Relaxed structures: P63/mmc Sm(0001) on Pmmn Ag3Sn(001)

8 cells of Sm(0001) on 3 of Ag3Sn(001), with [1-100] along [010]; the film is strained by −1.6% and −4.3% in the plane and +1.9% along its normal. The learned potential PET-MAD placed the film on the substrate, for up to three pairs of terminations. DFT then relaxed up to 6 Å on each side of the interface, with the rest of the substrate held and the rest of the film rigid, and the same atoms of each slab alone.

The interface (Ag54Sm32Sn18), relaxed in r2SCAN+rVV10:
104
Lattice="0 6.0215 0 -14.2905 0 0 0 0 38.4" pbc="T T F"
Sn -11.908 0.001 6.778
Sn -7.144 0.001 6.778
Sn -2.381 0.001 6.778
Ag -11.907 3.011 7.011
Ag -7.143 3.011 7.011
Ag -2.38 3.011 7.011
Ag -14.287 1.472 7.653
Ag -9.523 1.472 7.653
Ag -4.76 1.472 7.653
Ag -14.289 4.548 7.657
Ag -9.525 4.548 7.657
Ag -4.762 4.548 7.657
Ag -11.908 1.474 9.406
Ag -7.144 1.474 9.406
Ag -2.381 1.474 9.406
Ag -11.908 4.544 9.408
Ag -7.145 4.544 9.408
Ag -2.381 4.544 9.408
Ag -9.529 6.021 10.208
Ag -4.765 6.021 10.208
Ag -0.002 6.021 10.208
Sn -9.527 3.009 10.264
Sn -4.764 3.009 10.264
Sn 0 3.009 10.264
Sn -11.909 0 11.989
Sn -7.145 0 11.989
Sn -2.382 0 11.989
Ag -11.909 3.011 12.014
Ag -7.145 3.011 12.014
Ag -2.382 3.011 12.014
Ag -9.527 1.505 12.86
Ag -4.763 1.505 12.86
Ag 0 1.505 12.86
Ag -9.527 4.517 12.86
Ag -4.763 4.517 12.86
Ag 0 4.517 12.86
Ag -11.909 1.506 14.545
Ag -7.145 1.506 14.545
Ag -2.382 1.506 14.545
Ag -11.909 4.516 14.545
Ag -7.145 4.516 14.545
Ag -2.382 4.516 14.545
Ag -9.527 0 15.391
Ag -4.763 0 15.391
Ag 0 0 15.391
Sn -9.527 3.011 15.416
Sn -4.763 3.011 15.416
Sn 0 3.011 15.416
Ag -11.907 3.014 17.144
Sn -7.154 0.03 17.179
Sn -2.373 0.029 17.18
Ag -7.147 3.003 17.181
Ag -2.378 3.004 17.184
Sn -11.907 5.982 17.152
Ag -9.461 1.526 18.039
Ag -4.766 1.511 18.017
Ag -0.059 1.525 18.034
Ag -4.761 4.51 17.965
Ag -14.2 4.5 18.051
Ag -9.618 4.5 18.054
Ag -11.905 1.466 19.532
Ag -7.202 4.551 19.628
Ag -2.319 4.552 19.64
Ag -7.09 1.49 19.985
Ag -2.434 1.494 19.96
Ag -11.908 4.569 20.242
Sn -4.761 3.06 20.45
Ag -0.014 0.032 20.549
Sn -9.518 3.007 20.55
Sn -0.004 3.005 20.544
Ag -4.759 5.957 20.487
Ag -9.508 0.029 20.555
Sm -11.917 1.564 22.584
Sm -6.653 4.451 22.71
Sm -2.9 4.452 22.726
Sm -1.237 1.477 23.037
Sm -8.316 1.477 23.054
Sm -4.778 1.452 23.143
Sm -13.666 4.549 23.204
Sm -10.172 4.547 23.207
Sm -4.775 5.431 25.848
Sm -13.664 2.44 25.896
Sm -10.177 2.44 25.9
Sm -6.568 2.517 25.904
Sm -2.977 2.514 25.903
Sm -8.28 5.467 25.954
Sm -1.265 5.47 25.952
Sm -11.919 5.57 25.969
Sm -11.917 1.461 28.893
Sm -8.345 1.461 28.893
Sm -4.772 1.461 28.893
Sm -1.199 1.461 28.893
Sm -13.703 4.472 28.893
Sm -10.131 4.472 28.893
Sm -6.558 4.472 28.893
Sm -2.986 4.472 28.893
Sm -13.707 0.494 31.738
Sm -10.134 0.494 31.738
Sm -6.562 0.494 31.738
Sm -2.989 0.494 31.738
Sm -11.921 3.504 31.738
Sm -8.348 3.504 31.738
Sm -4.775 3.504 31.738
Sm -1.203 3.504 31.738

The strained slab of P63/mmc Sm(0001) alone (Sm32), relaxed in r2SCAN+rVV10:
32
Lattice="0 6.0215 0 -14.2905 0 0 0 0 22.4" pbc="T T F"
Sm -11.915 1.474 6.818
Sm -8.343 1.473 6.824
Sm -4.771 1.474 6.817
Sm -1.197 1.471 6.82
Sm -13.701 4.484 6.817
Sm -10.128 4.482 6.817
Sm -6.556 4.483 6.813
Sm -2.982 4.484 6.817
Sm -13.7 2.457 9.644
Sm -10.129 2.457 9.647
Sm -6.554 2.458 9.645
Sm -2.983 2.457 9.643
Sm -11.913 5.468 9.643
Sm -8.34 5.466 9.645
Sm -4.768 5.468 9.642
Sm -1.196 5.467 9.644
Sm -11.907 1.465 12.669
Sm -8.334 1.465 12.669
Sm -4.761 1.465 12.669
Sm -1.189 1.465 12.669
Sm -13.693 4.476 12.669
Sm -10.12 4.476 12.669
Sm -6.548 4.476 12.669
Sm -2.975 4.476 12.669
Sm -13.697 0.498 15.514
Sm -10.124 0.498 15.514
Sm -6.551 0.498 15.514
Sm -2.979 0.498 15.514
Sm -11.91 3.509 15.514
Sm -8.338 3.509 15.514
Sm -4.765 3.509 15.514
Sm -1.192 3.509 15.514
